Relaxed point defects in UGaGe2 (P4/mmm)

Each is one defect in a periodic cell, named by the atoms that it adds and removes. Nearby atoms may have rearranged, and its site needn't be the most stable one. Unless it was free, the lattice is the bulk crystal's, which may come from another functional.

One U vacancy (Ga12Ge24U11, net moment 2.3 μB), relaxed in r2SCAN:
47
Lattice="-8.6194 -4.3097 0 4.3097 -4.3097 -8.1874 4.3097 -4.3097 8.1874" pbc="T T T"
Ge -2.268 -8.605 -6.235
Ge 2.268 -4.324 -6.235
Ge 0 -6.465 -6.131
U -0.003 -8.625 -4.094
Ga -2.157 -6.47 -4.06
Ga 2.157 -6.459 -4.06
U 0.003 -4.304 -4.094
U 4.31 -4.31 -4.096
Ga 2.155 -2.155 -4.094
Ge -2.154 -8.616 -2.05
Ge 2.154 -4.313 -2.05
Ge -0.005 -10.894 -1.952
Ge 2.154 -8.619 -2.048
Ge -4.293 -6.457 -2.043
Ge 0 -6.465 -2.043
Ge 4.293 -6.472 -2.043
Ge -2.154 -4.31 -2.048
Ge 0.005 -2.035 -1.952
Ga 2.025 -10.898 0
U -0.004 -8.647 0
U 4.329 -8.632 0
Ga 6.598 -6.612 0
Ga -2.15 -6.456 0
Ga 2.15 -6.473 0
Ga -6.598 -6.317 0
U -4.329 -4.297 0
U 0.004 -4.282 0
U 4.31 -4.31 0
Ga -2.025 -2.031 0
Ge -0.005 -10.894 1.952
Ge 2.154 -8.619 2.048
Ge -4.293 -6.457 2.043
Ge 0 -6.465 2.043
Ge 4.293 -6.472 2.043
Ge -2.154 -4.31 2.048
Ge 0.005 -2.035 1.952
Ge -2.154 -8.616 2.05
Ge 2.154 -4.313 2.05
U -0.003 -8.625 4.094
Ga -2.157 -6.47 4.06
Ga 2.157 -6.459 4.06
U 0.003 -4.304 4.094
U 4.31 -4.31 4.096
Ga 2.155 -2.155 4.094
Ge 0 -6.465 6.131
Ge -2.268 -8.605 6.235
Ge 2.268 -4.324 6.235

One Ga vacancy (Ga11Ge24U12, net moment 0.3 μB), relaxed in r2SCAN:
47
Lattice="-8.6194 -4.3097 0 4.3097 -4.3097 -8.1874 4.3097 -4.3097 8.1874" pbc="T T T"
Ge -2.158 -8.55 -6.156
Ge -0.065 -6.459 -6.156
Ge 2.155 -4.31 -6.131
Ga -2.145 -10.765 -4.091
U 0 -8.619 -4.094
Ga -2.155 -6.465 -4.064
Ga 2.145 -6.474 -4.096
U 0.001 -4.308 -4.081
U 4.309 -4.311 -4.081
Ge 0.065 -10.779 -2.031
Ge 2.158 -8.689 -2.031
Ge -2.148 -8.637 -2.047
Ge -4.324 -6.458 -2.045
Ge 0.015 -6.471 -2.045
Ge 4.287 -6.476 -2.046
Ge -2.161 -4.292 -2.047
Ge 2.155 -4.31 -2.039
Ge 0.023 -2.144 -2.046
U -0.008 -8.618 0
U 4.319 -8.613 0
Ga -6.463 -6.461 0
Ga -2.155 -6.465 0
Ga 2.153 -6.468 0
Ga 6.46 -6.469 0
U -4.302 -4.311 0
U -0.002 -4.306 0
U 4.311 -4.313 0
Ga -2.15 -2.151 0
U -0.01 -0.006 0
Ge 0.065 -10.779 2.031
Ge 2.158 -8.689 2.031
Ge -2.148 -8.637 2.047
Ge -4.324 -6.458 2.045
Ge 0.015 -6.471 2.045
Ge 4.287 -6.476 2.046
Ge -2.161 -4.292 2.047
Ge 2.155 -4.31 2.039
Ge 0.023 -2.144 2.046
Ga -2.145 -10.765 4.091
U 0 -8.619 4.094
Ga -2.155 -6.465 4.064
Ga 2.145 -6.474 4.096
U 0.001 -4.308 4.081
U 4.309 -4.311 4.081
Ge 2.155 -4.31 6.131
Ge -2.158 -8.55 6.156
Ge -0.065 -6.459 6.156

One Ge vacancy (Ga12Ge23U12), relaxed in r2SCAN:
47
Lattice="-8.6194 -4.3097 0 4.3097 -4.3097 -8.1874 4.3097 -4.3097 8.1874" pbc="T T T"
Ge -2.191 -8.551 -6.14
Ge 0.008 -6.469 -6.14
Ge 2.195 -4.221 -6.14
U 0.003 -8.625 -4.098
Ga -2.183 -6.472 -4.129
Ga 2.145 -6.46 -4.111
U 0 -4.31 -4.108
U 4.299 -4.337 -4.07
Ge 2.164 -8.63 -2.051
Ge -4.31 -6.465 -2.052
Ge -0.026 -6.458 -2.066
Ge 0.026 -2.161 -2.066
Ge 0 -10.774 -2.042
Ge -2.155 -8.619 -2.047
Ge 4.336 -6.471 -2.027
Ge -2.146 -4.319 -2.042
Ge 2.146 -4.3 -2.042
Ga -2.127 -10.767 0.035
Ga 2.127 -10.781 0.035
U -4.312 -8.614 0.004
U 0.011 -8.593 -0.023
U 4.31 -8.619 0.015
Ga -6.459 -6.456 0.023
Ga -2.16 -6.473 0.023
Ga 2.164 -6.469 0.017
U -4.307 -4.315 0.004
U 0 -4.31 0.002
Ga -2.164 -2.15 0.017
U -0.011 -0.026 -0.023
Ge -2.118 -8.687 2.047
Ge 2.115 -8.708 2.047
Ge -4.31 -6.465 2.047
Ge 0.002 -6.466 2.047
Ge 4.302 -6.46 2.047
Ge -2.154 -4.314 2.047
Ge 2.154 -4.305 2.047
Ge -0.002 -2.154 2.047
Ga -2.126 -10.767 4.059
U -4.312 -8.614 4.09
U 0.011 -8.592 4.117
Ga -6.459 -6.456 4.07
Ga -2.16 -6.473 4.07
Ga 2.164 -6.469 4.077
U 0 -4.31 4.092
Ge -2.155 -8.619 6.14
Ge 2.146 -4.3 6.136
Ge -0.026 -6.458 6.16
